Relaxed structures: Amm2 BaTiO3(100) on P42/nmc HfO2(001)

4 cells of BaTiO3(100) on 5 of HfO2(001), with [01-1] along [120]; the film is strained by −0.6% and −0.8% in the plane and +0.6% along its normal. The learned potential PET-MAD placed the film on the substrate, for up to three pairs of terminations. DFT then relaxed up to 6 Å on each side of the interface, with the rest of the substrate held and the rest of the film rigid, and the same atoms of each slab alone.

The strained slab of Amm2 BaTiO3(100) alone (20 Ba, 60 O and 20 Ti atoms), relaxed in r2SCAN+rVV10:
100
Lattice="3.5642 7.1284 0 -7.1284 3.5642 0 0 0 32" pbc="T T F"
O -0.718 1.323 7.049
O -4.282 3.105 7.049
O -1.669 3.977 7.05
O 1.064 4.888 7.049
O -5.233 5.759 7.05
O -2.5 6.67 7.049
O 0.113 7.541 7.05
O -3.451 9.323 7.05
Ti -2.601 2.417 7.163
Ti -6.165 4.199 7.163
Ti -0.819 5.982 7.163
Ti -4.383 7.764 7.163
O -2.555 2.279 9.043
Ba 0.099 3.227 8.964
O -6.119 4.061 9.043
Ba -3.465 5.009 8.964
O -0.773 5.843 9.043
Ba 1.881 6.791 8.964
O -4.337 7.625 9.043
Ba -1.683 8.573 8.964
O -0.746 1.378 11.045
O -4.31 3.16 11.045
O -1.68 4.037 11.045
O 1.036 4.942 11.045
O -5.244 5.819 11.045
O -2.528 6.724 11.045
O 0.103 7.601 11.045
O -3.462 9.383 11.045
Ti -2.6 2.414 11.059
Ti -6.164 4.196 11.059
Ti -0.818 5.978 11.059
Ti -4.382 7.76 11.059
O -2.559 2.286 13.033
Ba 0.098 3.236 13.032
O -6.124 4.068 13.033
Ba -3.467 5.018 13.032
O -0.777 5.85 13.033
Ba 1.88 6.8 13.032
O -4.342 7.632 13.033
Ba -1.685 8.582 13.032
O -0.76 1.375 15.031
Ti -2.589 2.413 15.029
O -4.324 3.157 15.031
O -1.677 4.029 15.031
Ti -6.153 4.195 15.029
O 1.022 4.939 15.031
O -5.241 5.811 15.031
Ti -0.806 5.977 15.029
O -2.542 6.721 15.031
O 0.105 7.593 15.031
Ti -4.371 7.759 15.029
O -3.459 9.376 15.031
O -2.559 2.286 17.031
Ba 0.098 3.236 17.029
O -6.124 4.068 17.031
Ba -3.467 5.018 17.029
O -0.777 5.85 17.031
Ba 1.88 6.8 17.029
O -4.342 7.632 17.031
Ba -1.685 8.582 17.029
O -0.76 1.375 19.028
Ti -2.589 2.413 19.026
O -4.324 3.157 19.028
O -1.677 4.029 19.029
Ti -6.153 4.195 19.026
O 1.022 4.939 19.028
O -5.241 5.811 19.029
Ti -0.806 5.977 19.026
O -2.542 6.721 19.028
O 0.105 7.593 19.029
Ti -4.371 7.759 19.026
O -3.459 9.376 19.029
O -2.562 2.287 21.007
Ba 0.099 3.231 21
O -6.126 4.069 21.007
Ba -3.465 5.013 21
O -0.779 5.851 21.007
Ba 1.882 6.795 21
O -4.344 7.633 21.007
Ba -1.683 8.577 21
O -0.768 1.398 23.047
O -4.332 3.18 23.047
O -1.678 4.067 23.047
O 1.014 4.962 23.047
O -5.242 5.849 23.047
O -2.55 6.744 23.047
O 0.104 7.631 23.047
O -3.46 9.413 23.047
Ti -2.589 2.363 23.06
Ti -6.153 4.145 23.06
Ti -0.806 5.928 23.06
Ti -4.371 7.71 23.06
Ba 0.098 3.228 24.92
Ba -3.467 5.01 24.92
Ba 1.88 6.792 24.92
Ba -1.684 8.575 24.92
O -2.56 2.288 24.96
O -6.124 4.07 24.96
O -0.778 5.852 24.96
O -4.342 7.634 24.96

The interface (20 Ba, 35 Hf, 130 O and 20 Ti atoms), relaxed in r2SCAN+rVV10:
205
Lattice="3.5642 7.1284 0 -7.1284 3.5642 0 0 0 51.84" pbc="T T F"
O -5.373 3.572 6.768
O -1.809 3.572 6.768
O 1.755 3.572 6.768
O -1.809 7.136 6.768
O 1.755 7.136 6.768
Hf -1.805 1.789 7.712
Hf -5.369 5.354 7.712
Hf -1.805 5.354 7.712
Hf 1.76 5.354 7.712
Hf -1.805 8.918 7.712
O -0.022 1.791 8.645
O -3.586 5.355 8.645
O -0.022 5.355 8.645
O -3.586 8.92 8.645
O -0.022 8.92 8.645
O -5.367 3.571 9.377
O -1.803 3.571 9.377
O 1.761 3.571 9.377
O -1.803 7.135 9.377
O 1.761 7.135 9.377
Hf -3.588 3.565 10.35
Hf -0.024 3.565 10.35
Hf -3.588 7.129 10.35
Hf -0.024 7.129 10.35
Hf 3.541 7.129 10.35
O -0.004 1.783 11.348
O -3.569 5.347 11.348
O -0.004 5.347 11.348
O -3.569 8.911 11.348
O -0.004 8.911 11.348
O -5.345 3.564 11.946
O -1.78 3.564 11.946
O -5.345 7.129 11.946
O -1.78 7.129 11.946
O 1.784 7.129 11.946
Hf -1.782 1.782 12.96
Hf -5.346 5.346 12.96
Hf -1.782 5.346 12.96
Hf 1.782 5.346 12.96
Hf -1.782 8.911 12.96
O -3.564 1.782 13.998
O 0 1.782 13.998
O -3.564 5.346 13.998
O 0 5.346 13.998
O -3.564 8.911 13.998
O -5.346 3.564 14.498
O -1.782 3.564 14.498
O 1.782 3.564 14.498
O -1.782 7.128 14.498
O 1.782 7.128 14.498
Hf 0 0 15.536
Hf -3.564 3.564 15.536
Hf 0 3.564 15.536
Hf -3.564 7.128 15.536
Hf 0 7.128 15.536
O -3.564 1.782 16.574
O 0 1.782 16.574
O -3.564 5.346 16.574
O 0 5.346 16.574
O -3.564 8.911 16.574
O -5.346 3.564 17.074
O -1.782 3.564 17.074
O 1.782 3.564 17.074
O -1.782 7.128 17.074
O 1.782 7.128 17.074
Hf -1.782 1.782 18.112
Hf -5.346 5.346 18.112
Hf -1.782 5.346 18.112
Hf 1.782 5.346 18.112
Hf -1.782 8.911 18.112
O -3.563 1.792 19.123
O 0 1.798 19.128
O -3.567 5.362 19.123
O 0.001 5.357 19.121
O -3.564 8.914 19.127
O -5.36 3.576 19.708
O -1.794 3.575 19.711
O 1.766 3.573 19.723
O -1.795 7.141 19.71
O 1.773 7.145 19.719
Hf 0.003 0.008 20.713
Hf -3.567 3.553 20.712
Hf -0.006 3.556 20.719
Hf -3.565 7.149 20.711
Hf -0.002 7.155 20.714
O -0.184 1.776 21.689
O -3.713 5.349 21.681
O -0.169 5.357 21.675
O -3.761 8.93 21.68
O -0.202 8.921 21.668
O -1.959 3.537 22.406
O -5.513 3.564 22.422
O 1.59 3.56 22.441
O -1.982 7.167 22.406
O 1.55 7.16 22.449
Hf -1.898 5.352 23.275
Hf 1.605 5.365 23.349
Hf -1.841 1.792 23.394
Hf -5.393 5.338 23.361
Hf -1.935 8.923 23.375
O -0.046 1.71 24.296
O -0.19 5.282 24.285
O -3.62 5.411 24.292
O -0.128 8.933 24.276
O -3.759 9.002 24.28
O -1.083 2.7 27.085
Ba 1.605 3.563 27.125
O -4.652 4.459 27.089
Ba -1.956 5.346 27.122
O 0.797 6.262 27.092
Ba 3.402 7.123 27.092
O -2.774 8.019 27.09
Ba -0.165 8.911 27.155
O 0.73 1.807 29.003
Ti -1.068 2.65 28.988
O -2.834 3.589 29.017
Ti -4.635 4.438 28.988
O -0.137 4.477 28.994
O 2.545 5.338 29.005
Ti 0.696 6.231 28.988
O -3.719 6.257 28.996
O -1.02 7.117 29.019
Ti -2.872 8.018 28.989
O 1.645 8.045 29.025
O -1.939 9.824 29.026
O -1.034 2.694 31.045
Ba 1.601 3.564 31.046
O -4.603 4.473 31.046
Ba -1.963 5.346 31.043
O 0.762 6.244 31.045
Ba 3.385 7.129 31.045
O -2.807 8.024 31.044
Ba -0.18 8.911 31.049
O 0.797 1.788 33.026
Ti -1.15 2.659 33.024
O -2.767 3.57 33.026
Ti -4.714 4.441 33.024
O -0.112 4.488 33.026
O 2.58 5.352 33.026
Ti 0.632 6.223 33.024
O -3.676 6.27 33.026
O -0.985 7.135 33.026
Ti -2.932 8.005 33.024
O 1.67 8.052 33.026
O -1.894 9.834 33.026
O -1.023 2.688 35.026
Ba 1.591 3.563 35.024
O -4.588 4.47 35.026
Ba -1.973 5.345 35.024
O 0.759 6.252 35.026
Ba 3.373 7.127 35.024
O -2.806 8.034 35.026
Ba -0.191 8.909 35.024
O 0.797 1.788 37.023
Ti -1.15 2.659 37.021
O -2.767 3.57 37.023
Ti -4.714 4.441 37.021
O -0.112 4.488 37.023
O 2.58 5.352 37.023
Ti 0.632 6.223 37.021
O -3.676 6.27 37.023
O -0.985 7.135 37.023
Ti -2.932 8.005 37.021
O 1.67 8.052 37.023
O -1.894 9.834 37.023
O -1.023 2.688 39.023
Ba 1.591 3.563 39.021
O -4.588 4.47 39.023
Ba -1.973 5.345 39.021
O 0.759 6.252 39.023
Ba 3.373 7.127 39.021
O -2.806 8.034 39.023
Ba -0.191 8.909 39.021
O 0.797 1.79 41.009
Ti -1.153 2.643 40.992
O -2.767 3.572 41.009
Ti -4.718 4.426 40.992
O -0.107 4.505 41.01
O 2.579 5.354 41.009
Ti 0.629 6.208 40.992
O -3.672 6.287 41.01
O -0.985 7.136 41.009
Ti -2.936 7.99 40.992
O 1.675 8.069 41.01
O -1.889 9.851 41.01
O -1.018 2.692 43.007
O -4.582 4.474 43.007
O 0.764 6.257 43.007
O -2.8 8.039 43.007
Ba 1.594 3.563 43.083
Ba -1.97 5.345 43.083
Ba 3.377 7.127 43.083
Ba -0.188 8.909 43.083
Ti -1.158 2.645 44.892
Ti -4.722 4.427 44.892
Ti 0.624 6.209 44.892
Ti -2.94 7.991 44.892
O -1.841 0.967 45.015
O 0.85 1.798 45.016
O -5.406 2.749 45.015
O -2.714 3.58 45.016
O -0.059 4.531 45.015
O 2.632 5.362 45.016
O -3.624 6.313 45.015
O -0.932 7.144 45.016

The strained slab of Amm2 BaTiO3(100) alone (20 Ba, 60 O and 20 Ti atoms), relaxed in r2SCAN+rVV10:
100
Lattice="3.5642 7.1284 0 -7.1284 3.5642 0 0 0 32" pbc="T T F"
O -1.026 2.685 7.034
O -4.591 4.467 7.034
O 0.756 6.249 7.034
O -2.809 8.031 7.034
Ba 1.613 3.564 7.078
Ba -1.951 5.347 7.078
Ba 3.395 7.129 7.078
Ba -0.169 8.911 7.078
Ti -1.08 2.669 8.937
Ti -4.645 4.451 8.937
Ti 0.702 6.234 8.937
Ti -2.863 8.016 8.937
O 0.758 1.786 8.953
O -2.807 3.568 8.953
O -0.139 4.474 8.953
O 2.54 5.35 8.953
O -3.704 6.256 8.953
O -1.024 7.132 8.953
O 1.643 8.038 8.953
O -1.921 9.82 8.953
O -1.022 2.684 10.982
Ba 1.607 3.566 10.996
O -4.586 4.466 10.982
Ba -1.957 5.348 10.996
O 0.76 6.249 10.982
Ba 3.389 7.13 10.996
O -2.804 8.031 10.982
Ba -0.175 8.912 10.996
O 0.804 1.788 12.971
Ti -1.144 2.658 12.969
O -2.76 3.57 12.971
Ti -4.708 4.44 12.969
O -0.106 4.487 12.971
O 2.586 5.352 12.971
Ti 0.638 6.222 12.969
O -3.67 6.269 12.971
O -0.978 7.134 12.971
Ti -2.926 8.005 12.969
O 1.676 8.051 12.971
O -1.888 9.833 12.971
O -1.017 2.687 14.971
Ba 1.597 3.562 14.969
O -4.582 4.469 14.971
Ba -1.967 5.344 14.969
O 0.765 6.251 14.971
Ba 3.379 7.126 14.969
O -2.799 8.034 14.971
Ba -0.185 8.909 14.969
O 0.804 1.788 16.968
Ti -1.144 2.658 16.966
O -2.76 3.57 16.968
Ti -4.708 4.44 16.966
O -0.106 4.487 16.968
O 2.586 5.352 16.968
Ti 0.638 6.222 16.966
O -3.67 6.269 16.968
O -0.978 7.134 16.968
Ti -2.926 8.005 16.966
O 1.676 8.051 16.968
O -1.888 9.833 16.968
O -1.017 2.687 18.968
Ba 1.597 3.562 18.966
O -4.582 4.469 18.968
Ba -1.967 5.344 18.966
O 0.765 6.251 18.968
Ba 3.379 7.126 18.966
O -2.799 8.034 18.968
Ba -0.185 8.909 18.966
Ti -1.147 2.643 20.937
Ti -4.711 4.425 20.937
Ti 0.635 6.207 20.937
Ti -2.929 7.989 20.937
O 0.803 1.789 20.954
O -2.761 3.571 20.954
O -0.101 4.504 20.955
O 2.585 5.354 20.954
O -3.665 6.286 20.955
O -0.979 7.136 20.954
O 1.681 8.068 20.955
O -1.883 9.85 20.955
O -1.012 2.692 22.952
Ba 1.601 3.562 23.027
O -4.576 4.474 22.952
Ba -1.964 5.344 23.027
O 0.77 6.256 22.952
Ba 3.383 7.126 23.027
O -2.794 8.038 22.952
Ba -0.181 8.909 23.027
Ti -1.152 2.644 24.837
Ti -4.716 4.426 24.837
Ti 0.63 6.209 24.837
Ti -2.934 7.991 24.837
O -1.835 0.966 24.96
O 0.856 1.797 24.961
O -5.399 2.748 24.96
O -2.708 3.579 24.961
O -0.053 4.531 24.96
O 2.638 5.362 24.961
O -3.617 6.313 24.96
O -0.926 7.144 24.961
